Relaxed crystal structures

K2Zn3Se4 (Ibam), relaxed in r2SCAN+rVV10:
{"group": "Ibam", "cell": {"a": 5.851, "b": 11.312, "c": 13.646}, "sites": [["K", "8j", 0.2341, 0.3766, 0], ["Zn", "4a", 0, 0, 0.25], ["Zn", "8g", 0, 0.2725, 0.25], ["Se", "16k", 0.2277, 0.13, 0.1431]]}

ZnSe2 (Pa-3), relaxed in r2SCANh:
{"group": "Pa-3", "cell": {"a": 6.298}, "sites": [["Zn", "4a", 0, 0, 0], ["Se", "8c", 0.3921, 0.3921, 0.3921]]}
